Relaxed surfaces of Ni15CuSb4 (P4/mmm)

Miller indices refer to the conventional cell with roughly a = 3.7 Å, c = 18.2 Å. A slab's termination, or an adsorbate's site, needn't be the most stable one. Unless it was free, the lattice is the bulk crystal's, which may come from another functional.

A (115) slab (4 Cu, 60 Ni and 16 Sb atoms, net moment 7.6 μB), relaxed in RPBE:
80
Lattice="5.3107 0 0 2.6553 22.705 0 0 0 20.9769" pbc="T T F"
Sb 5.311 1.308 7.018
Sb 2.655 5.931 7.004
Sb 5.311 10.537 7.028
Sb 2.655 15.141 7.096
Ni 2.655 1.392 7.321
Ni 1.346 3.628 7.306
Ni 3.964 3.628 7.306
Ni 5.311 5.967 7.319
Ni 1.303 8.216 7.328
Ni 4.008 8.216 7.328
Ni 2.655 10.544 7.327
Ni 5.311 15.134 7.342
Cu 5.311 19.549 7.307
Ni 3.968 21.711 7.327
Ni 6.653 21.711 7.327
Ni 3.958 12.802 7.365
Ni 6.663 12.802 7.365
Ni 2.655 19.544 7.435
Ni 4.007 17.394 7.468
Ni 6.614 17.394 7.468
Ni 1.319 2.106 9.378
Ni 3.991 2.106 9.378
Ni 2.655 4.427 9.387
Sb 5.311 4.394 9.4
Ni 1.346 6.679 9.395
Ni 3.964 6.679 9.395
Sb 2.655 8.987 9.419
Ni 5.311 8.988 9.405
Ni 4.009 11.252 9.413
Ni 6.612 11.252 9.413
Ni 2.655 13.554 9.411
Ni 3.941 15.854 9.443
Ni 6.681 15.854 9.443
Ni 3.995 20.189 9.393
Ni 6.626 20.189 9.393
Sb 5.311 22.481 9.393
Ni 2.655 22.58 9.398
Sb 5.311 13.617 9.458
Cu 2.655 18.031 9.499
Ni 5.311 18.037 9.451
Ni 2.655 16.504 11.526
Cu 5.311 16.51 11.478
Ni 4.025 18.688 11.534
Ni 6.596 18.688 11.534
Sb 2.655 20.924 11.518
Ni 1.301 0.584 11.564
Ni 4.009 0.584 11.564
Sb 2.655 2.849 11.558
Ni 5.311 2.848 11.572
Ni 1.346 5.157 11.582
Ni 3.964 5.157 11.581
Ni 2.655 7.41 11.59
Sb 5.311 7.442 11.577
Ni 1.319 9.73 11.598
Ni 3.991 9.73 11.599
Ni 5.311 11.961 11.579
Sb 2.655 12.061 11.584
Ni 3.971 14.352 11.584
Ni 6.651 14.352 11.584
Ni 5.311 20.987 11.565
Ni 5.311 14.997 13.542
Ni 3.959 17.147 13.509
Ni 6.662 17.147 13.508
Ni 1.303 3.62 13.649
Ni 4.008 3.62 13.649
Ni 3.998 12.83 13.649
Ni 6.623 12.83 13.65
Ni 2.655 19.407 13.635
Ni 4.008 21.739 13.612
Ni 6.614 21.739 13.612
Ni 2.655 1.292 13.65
Ni 5.311 5.869 13.658
Ni 1.346 8.208 13.671
Ni 3.964 8.208 13.671
Ni 2.655 10.444 13.656
Cu 2.655 14.992 13.67
Sb 5.311 1.3 13.949
Sb 5.311 19.4 13.881
Sb 2.655 5.905 13.973
Sb 5.311 10.528 13.959

A (115) slab with O added as an adsorbate (4 Cu, 60 Ni, 1 O and 16 Sb atoms, net moment 6.7 μB), relaxed in RPBE with the first 40 atoms held:
81
Lattice="5.3107 0 0 2.6553 22.705 0 0 0 20.9769" pbc="T T F"
Sb 5.311 1.308 5.768
Sb 2.655 5.931 5.754
Sb 5.311 10.537 5.778
Sb 2.655 15.141 5.846
Ni 2.655 1.392 6.071
Ni 1.346 3.628 6.056
Ni 3.964 3.628 6.056
Ni 5.311 5.967 6.069
Ni 1.303 8.216 6.078
Ni 4.008 8.216 6.078
Ni 2.655 10.544 6.077
Ni 3.958 12.802 6.115
Ni 6.663 12.802 6.115
Ni 5.311 15.134 6.092
Cu 5.311 19.549 6.057
Ni 3.968 21.711 6.077
Ni 6.653 21.711 6.077
Ni 4.007 17.394 6.218
Ni 6.614 17.394 6.218
Ni 2.655 19.544 6.185
Ni 1.319 2.106 8.128
Ni 3.991 2.106 8.128
Ni 2.655 4.427 8.137
Sb 5.311 4.394 8.15
Ni 1.346 6.679 8.145
Ni 3.964 6.679 8.145
Ni 3.995 20.189 8.143
Ni 6.626 20.189 8.143
Sb 5.311 22.481 8.143
Ni 2.655 22.58 8.148
Sb 2.655 8.987 8.169
Ni 5.311 8.988 8.155
Ni 4.009 11.252 8.163
Ni 6.612 11.252 8.163
Ni 2.655 13.554 8.161
Sb 5.311 13.617 8.208
Ni 3.941 15.854 8.193
Ni 6.681 15.854 8.193
Cu 2.655 18.031 8.249
Ni 5.311 18.037 8.201
Cu 5.311 16.507 10.236
Ni 1.3 0.587 10.31
Ni 4.01 0.587 10.311
Sb 2.655 2.846 10.301
Ni 5.311 2.845 10.316
Ni 1.35 5.152 10.328
Ni 3.961 5.152 10.328
Ni 2.655 7.402 10.319
Sb 5.311 7.43 10.314
Ni 1.318 9.724 10.337
Ni 3.993 9.724 10.337
Ni 3.985 14.341 10.327
Ni 6.636 14.341 10.327
Ni 2.655 16.515 10.261
Ni 4.026 18.7 10.275
Ni 6.596 18.7 10.275
Sb 2.655 20.934 10.263
Ni 5.311 20.993 10.317
Ni 5.311 11.959 10.378
Sb 2.655 12.076 10.373
Ni 3.971 17.2 12.244
Ni 6.65 17.2 12.244
Ni 2.655 1.29 12.397
Ni 1.3 3.606 12.395
Ni 4.011 3.606 12.395
Ni 5.311 5.85 12.401
Ni 1.363 8.153 12.403
Ni 3.947 8.153 12.403
Ni 2.655 10.434 12.394
Cu 2.655 15.051 12.351
Ni 5.311 15.079 12.362
Ni 2.655 19.421 12.378
Ni 4.004 21.749 12.362
Ni 6.618 21.749 12.362
Ni 3.98 12.799 12.555
Ni 6.641 12.798 12.555
Sb 5.311 19.441 12.641
Sb 5.311 1.299 12.701
Sb 2.655 5.86 12.729
Sb 5.311 10.392 12.691
O 5.311 13.681 13.505

A (115) slab with O added as an adsorbate (4 Cu, 60 Ni, 1 O and 16 Sb atoms, net moment 6.7 μB), relaxed in RPBE with the first 40 atoms held:
81
Lattice="5.3107 0 0 2.6553 22.705 0 0 0 20.9769" pbc="T T F"
Sb 5.311 1.308 5.768
Sb 2.655 5.931 5.754
Sb 5.311 10.537 5.778
Sb 2.655 15.141 5.846
Ni 2.655 1.392 6.071
Ni 1.346 3.628 6.056
Ni 3.964 3.628 6.056
Ni 5.311 5.967 6.069
Ni 1.303 8.216 6.078
Ni 4.008 8.216 6.078
Ni 2.655 10.544 6.077
Ni 3.958 12.802 6.115
Ni 6.663 12.802 6.115
Ni 5.311 15.134 6.092
Cu 5.311 19.549 6.057
Ni 3.968 21.711 6.077
Ni 6.653 21.711 6.077
Ni 4.007 17.394 6.218
Ni 6.614 17.394 6.218
Ni 2.655 19.544 6.185
Ni 1.319 2.106 8.128
Ni 3.991 2.106 8.128
Ni 2.655 4.427 8.137
Sb 5.311 4.394 8.15
Ni 1.346 6.679 8.145
Ni 3.964 6.679 8.145
Ni 3.995 20.189 8.143
Ni 6.626 20.189 8.143
Sb 5.311 22.481 8.143
Ni 2.655 22.58 8.148
Sb 2.655 8.987 8.169
Ni 5.311 8.988 8.155
Ni 4.009 11.252 8.163
Ni 6.612 11.252 8.163
Ni 2.655 13.554 8.161
Sb 5.311 13.617 8.208
Ni 3.941 15.854 8.193
Ni 6.681 15.854 8.193
Cu 2.655 18.031 8.249
Ni 5.311 18.037 8.201
Cu 5.311 16.496 10.236
Ni 1.3 0.598 10.304
Ni 4.011 0.598 10.304
Sb 2.655 2.858 10.297
Ni 5.311 2.854 10.32
Ni 1.347 5.163 10.329
Ni 3.963 5.163 10.329
Ni 2.655 7.41 10.337
Sb 5.311 7.442 10.321
Ni 1.318 9.725 10.345
Ni 3.992 9.725 10.345
Ni 5.311 11.942 10.312
Sb 2.655 12.055 10.323
Ni 3.986 14.328 10.329
Ni 6.636 14.328 10.329
Ni 2.655 16.501 10.305
Ni 4.023 18.674 10.307
Ni 6.598 18.674 10.307
Sb 2.655 20.923 10.261
Ni 5.311 21.005 10.306
Ni 2.655 1.317 12.39
Ni 1.307 3.639 12.396
Ni 4.004 3.639 12.396
Ni 5.311 5.876 12.405
Ni 1.348 8.201 12.419
Ni 3.963 8.201 12.419
Ni 2.655 10.44 12.402
Ni 4.011 12.765 12.386
Ni 6.61 12.765 12.386
Cu 2.655 14.923 12.37
Ni 5.311 14.904 12.379
Ni 3.966 17.167 12.377
Ni 6.656 17.167 12.377
Ni 2.655 19.396 12.368
Ni 3.984 21.803 12.352
Ni 6.638 21.803 12.352
Sb 5.311 19.552 12.587
Sb 5.311 1.358 12.708
Sb 2.655 5.912 12.727
Sb 5.311 10.486 12.72
O 5.311 16.392 13.413

A (115) slab with O added as an adsorbate (4 Cu, 60 Ni, 1 O and 16 Sb atoms, net moment 7.1 μB), relaxed in RPBE with the first 40 atoms held:
81
Lattice="5.3107 0 0 2.6553 22.705 0 0 0 20.9769" pbc="T T F"
Sb 5.311 1.308 5.768
Sb 2.655 5.931 5.754
Sb 5.311 10.537 5.778
Sb 2.655 15.141 5.846
Ni 2.655 1.392 6.071
Ni 1.346 3.628 6.056
Ni 3.964 3.628 6.056
Ni 5.311 5.967 6.069
Ni 1.303 8.216 6.078
Ni 4.008 8.216 6.078
Ni 2.655 10.544 6.077
Ni 3.958 12.802 6.115
Ni 6.663 12.802 6.115
Ni 5.311 15.134 6.092
Cu 5.311 19.549 6.057
Ni 3.968 21.711 6.077
Ni 6.653 21.711 6.077
Ni 4.007 17.394 6.218
Ni 6.614 17.394 6.218
Ni 2.655 19.544 6.185
Ni 1.319 2.106 8.128
Ni 3.991 2.106 8.128
Ni 2.655 4.427 8.137
Sb 5.311 4.394 8.15
Ni 1.346 6.679 8.145
Ni 3.964 6.679 8.145
Ni 3.995 20.189 8.143
Ni 6.626 20.189 8.143
Sb 5.311 22.481 8.143
Ni 2.655 22.58 8.148
Sb 2.655 8.987 8.169
Ni 5.311 8.988 8.155
Ni 4.009 11.252 8.163
Ni 6.612 11.252 8.163
Ni 2.655 13.554 8.161
Sb 5.311 13.617 8.208
Ni 3.941 15.854 8.193
Ni 6.681 15.854 8.193
Cu 2.655 18.031 8.249
Ni 5.311 18.037 8.201
Cu 5.297 16.498 10.245
Ni 1.3 0.589 10.309
Ni 4.01 0.589 10.31
Sb 2.654 2.85 10.301
Ni 5.309 2.848 10.317
Ni 1.345 5.156 10.328
Ni 3.96 5.155 10.327
Ni 2.652 7.403 10.335
Sb 5.306 7.436 10.321
Ni 1.309 9.722 10.341
Ni 3.987 9.724 10.346
Ni 5.307 11.95 10.313
Sb 2.647 12.054 10.32
Ni 3.984 14.331 10.339
Ni 2.656 16.503 10.269
Ni 4.022 18.683 10.3
Ni 6.594 18.691 10.266
Sb 2.657 20.931 10.256
Ni 5.311 20.994 10.31
Ni 6.654 14.347 10.367
Ni 6.654 17.209 12.233
Ni 2.654 1.295 12.394
Ni 1.301 3.62 12.394
Ni 4.006 3.619 12.394
Ni 5.307 5.863 12.402
Ni 1.345 8.191 12.415
Ni 3.955 8.197 12.417
Ni 2.635 10.428 12.397
Ni 3.985 12.722 12.384
Ni 6.595 12.765 12.389
Ni 5.304 14.948 12.388
Ni 3.92 17.189 12.357
Ni 2.643 19.431 12.368
Ni 3.999 21.753 12.357
Ni 6.619 21.753 12.358
Cu 2.568 14.941 12.492
Sb 5.296 19.441 12.611
Sb 5.309 1.312 12.698
Sb 2.653 5.895 12.719
Sb 5.299 10.477 12.724
O 4.058 15.725 13.463

A (115) slab with CO added as an adsorbate (1 C, 4 Cu, 60 Ni, 1 O and 16 Sb atoms, net moment 6.6 μB), relaxed in RPBE with the first 40 atoms held:
82
Lattice="5.3107 0 0 2.6553 22.705 0 0 0 20.9769" pbc="T T F"
Sb 5.311 1.308 5.768
Sb 2.655 5.931 5.754
Sb 5.311 10.537 5.778
Sb 2.655 15.141 5.846
Ni 2.655 1.392 6.071
Ni 1.346 3.628 6.056
Ni 3.964 3.628 6.056
Ni 5.311 5.967 6.069
Ni 1.303 8.216 6.078
Ni 4.008 8.216 6.078
Ni 2.655 10.544 6.077
Ni 3.958 12.802 6.115
Ni 6.663 12.802 6.115
Ni 5.311 15.134 6.092
Cu 5.311 19.549 6.057
Ni 3.968 21.711 6.077
Ni 6.653 21.711 6.077
Ni 4.007 17.394 6.218
Ni 6.614 17.394 6.218
Ni 2.655 19.544 6.185
Ni 1.319 2.106 8.128
Ni 3.991 2.106 8.128
Ni 2.655 4.427 8.137
Sb 5.311 4.394 8.15
Ni 1.346 6.679 8.145
Ni 3.964 6.679 8.145
Ni 3.995 20.189 8.143
Ni 6.626 20.189 8.143
Sb 5.311 22.481 8.143
Ni 2.655 22.58 8.148
Sb 2.655 8.987 8.169
Ni 5.311 8.988 8.155
Ni 4.009 11.252 8.163
Ni 6.612 11.252 8.163
Ni 2.655 13.554 8.161
Sb 5.311 13.617 8.208
Ni 3.941 15.854 8.193
Ni 6.681 15.854 8.193
Cu 2.655 18.031 8.249
Ni 5.311 18.037 8.201
Cu 5.311 16.499 10.225
Ni 1.3 0.583 10.312
Ni 4.011 0.583 10.312
Sb 2.655 2.846 10.303
Ni 5.311 2.847 10.317
Ni 1.349 5.159 10.329
Ni 3.961 5.159 10.329
Ni 2.655 7.412 10.332
Sb 5.311 7.442 10.321
Sb 2.655 12.065 10.31
Ni 3.976 14.331 10.343
Ni 6.645 14.33 10.343
Ni 2.655 16.494 10.275
Ni 4.026 18.683 10.283
Ni 6.595 18.683 10.283
Sb 2.655 20.92 10.266
Ni 5.311 20.986 10.314
Ni 1.338 9.739 10.356
Ni 3.973 9.739 10.357
Ni 5.311 11.969 10.366
Ni 5.311 14.976 12.292
Ni 3.966 17.141 12.255
Ni 6.655 17.141 12.255
Ni 2.655 1.289 12.397
Ni 1.298 3.615 12.393
Ni 4.013 3.615 12.393
Ni 5.311 5.875 12.405
Ni 1.367 8.187 12.419
Ni 3.945 8.187 12.419
Cu 2.655 15.013 12.414
Ni 2.655 19.401 12.38
Ni 4.008 21.734 12.36
Ni 6.613 21.734 12.36
Ni 2.656 10.528 12.515
Ni 3.963 12.791 12.495
Ni 6.659 12.791 12.495
Sb 5.311 10.435 12.621
Sb 5.311 19.395 12.63
Sb 5.311 1.29 12.696
Sb 2.655 5.873 12.725
C 2.656 12.224 13.791
O 2.656 12.154 14.982

A (115) slab with CO added as an adsorbate (1 C, 4 Cu, 60 Ni, 1 O and 16 Sb atoms, net moment 6.5 μB), relaxed in RPBE with the first 40 atoms held:
82
Lattice="5.3107 0 0 2.6553 22.705 0 0 0 20.9769" pbc="T T F"
Sb 5.311 1.308 5.768
Sb 2.655 5.931 5.754
Sb 5.311 10.537 5.778
Sb 2.655 15.141 5.846
Ni 2.655 1.392 6.071
Ni 1.346 3.628 6.056
Ni 3.964 3.628 6.056
Ni 5.311 5.967 6.069
Ni 1.303 8.216 6.078
Ni 4.008 8.216 6.078
Ni 2.655 10.544 6.077
Ni 3.958 12.802 6.115
Ni 6.663 12.802 6.115
Ni 5.311 15.134 6.092
Cu 5.311 19.549 6.057
Ni 3.968 21.711 6.077
Ni 6.653 21.711 6.077
Ni 4.007 17.394 6.218
Ni 6.614 17.394 6.218
Ni 2.655 19.544 6.185
Ni 1.319 2.106 8.128
Ni 3.991 2.106 8.128
Ni 2.655 4.427 8.137
Sb 5.311 4.394 8.15
Ni 1.346 6.679 8.145
Ni 3.964 6.679 8.145
Ni 3.995 20.189 8.143
Ni 6.626 20.189 8.143
Sb 5.311 22.481 8.143
Ni 2.655 22.58 8.148
Sb 2.655 8.987 8.169
Ni 5.311 8.988 8.155
Ni 4.009 11.252 8.163
Ni 6.612 11.252 8.163
Ni 2.655 13.554 8.161
Sb 5.311 13.617 8.208
Ni 3.941 15.854 8.193
Ni 6.681 15.854 8.193
Cu 2.655 18.031 8.249
Ni 5.311 18.037 8.201
Cu 5.311 16.504 10.222
Ni 1.3 0.583 10.312
Ni 4.011 0.583 10.312
Sb 2.655 2.846 10.304
Ni 5.311 2.846 10.317
Ni 1.349 5.155 10.33
Ni 3.962 5.155 10.33
Ni 2.655 7.408 10.333
Sb 5.311 7.435 10.318
Ni 1.32 9.728 10.344
Ni 3.99 9.728 10.344
Sb 2.655 12.059 10.331
Ni 3.978 14.331 10.335
Ni 6.644 14.33 10.336
Ni 2.655 16.493 10.277
Ni 4.026 18.688 10.281
Ni 6.595 18.688 10.281
Sb 2.655 20.923 10.265
Ni 5.311 20.987 10.314
Ni 5.311 11.965 10.388
Ni 5.311 15.006 12.279
Ni 3.968 17.157 12.253
Ni 6.654 17.157 12.253
Ni 2.655 1.288 12.397
Ni 1.301 3.613 12.395
Ni 4.01 3.613 12.395
Ni 5.311 5.862 12.404
Ni 1.348 8.18 12.417
Ni 3.963 8.18 12.417
Ni 2.655 10.41 12.403
Cu 2.656 15.031 12.428
Ni 2.655 19.41 12.382
Ni 4.006 21.739 12.36
Ni 6.615 21.739 12.36
Ni 3.962 12.827 12.507
Ni 6.66 12.827 12.507
Sb 5.311 19.409 12.633
Sb 5.311 1.296 12.697
Sb 2.655 5.884 12.723
Sb 5.311 10.48 12.677
C 2.656 12.981 13.871
O 2.655 13.041 15.056

A (115) slab with CO added as an adsorbate (1 C, 4 Cu, 60 Ni, 1 O and 16 Sb atoms, net moment 5.8 μB), relaxed in RPBE with the first 40 atoms held:
82
Lattice="5.3107 0 0 2.6553 22.705 0 0 0 20.9769" pbc="T T F"
Sb 5.311 1.308 5.768
Sb 2.655 5.931 5.754
Sb 5.311 10.537 5.778
Sb 2.655 15.141 5.846
Ni 2.655 1.392 6.071
Ni 1.346 3.628 6.056
Ni 3.964 3.628 6.056
Ni 5.311 5.967 6.069
Ni 1.303 8.216 6.078
Ni 4.008 8.216 6.078
Ni 2.655 10.544 6.077
Ni 3.958 12.802 6.115
Ni 6.663 12.802 6.115
Ni 5.311 15.134 6.092
Cu 5.311 19.549 6.057
Ni 3.968 21.711 6.077
Ni 6.653 21.711 6.077
Ni 4.007 17.394 6.218
Ni 6.614 17.394 6.218
Ni 2.655 19.544 6.185
Ni 1.319 2.106 8.128
Ni 3.991 2.106 8.128
Ni 2.655 4.427 8.137
Sb 5.311 4.394 8.15
Ni 1.346 6.679 8.145
Ni 3.964 6.679 8.145
Ni 3.995 20.189 8.143
Ni 6.626 20.189 8.143
Sb 5.311 22.481 8.143
Ni 2.655 22.58 8.148
Sb 2.655 8.987 8.169
Ni 5.311 8.988 8.155
Ni 4.009 11.252 8.163
Ni 6.612 11.252 8.163
Ni 2.655 13.554 8.161
Sb 5.311 13.617 8.208
Ni 3.941 15.854 8.193
Ni 6.681 15.854 8.193
Cu 2.655 18.031 8.249
Ni 5.311 18.037 8.201
Cu 5.311 16.501 10.237
Ni 1.299 0.591 10.31
Ni 4.011 0.591 10.31
Sb 2.655 2.853 10.302
Ni 5.311 2.852 10.318
Ni 1.348 5.16 10.328
Ni 3.963 5.16 10.328
Ni 2.655 7.408 10.335
Sb 5.311 7.442 10.322
Ni 1.318 9.727 10.345
Ni 3.993 9.727 10.345
Ni 5.311 11.954 10.325
Sb 2.655 12.056 10.324
Ni 3.97 14.338 10.323
Ni 6.652 14.338 10.323
Ni 2.655 16.504 10.301
Ni 4.021 18.677 10.291
Ni 6.6 18.677 10.291
Sb 2.655 20.923 10.258
Ni 5.311 21.001 10.305
Ni 5.311 14.97 12.342
Ni 2.655 1.301 12.394
Ni 1.304 3.629 12.395
Ni 4.006 3.629 12.395
Ni 5.311 5.871 12.402
Ni 1.347 8.205 12.417
Ni 3.964 8.205 12.417
Ni 2.655 10.439 12.401
Ni 4.002 12.802 12.384
Ni 6.62 12.802 12.384
Cu 2.655 14.969 12.395
Ni 4.007 17.153 12.359
Ni 6.614 17.153 12.359
Ni 2.655 19.393 12.369
Ni 3.995 21.765 12.354
Ni 6.626 21.765 12.353
Sb 5.311 19.473 12.579
Sb 5.311 1.326 12.697
Sb 2.655 5.909 12.72
Sb 5.311 10.515 12.711
C 5.312 16.327 13.653
O 5.311 16.398 14.845
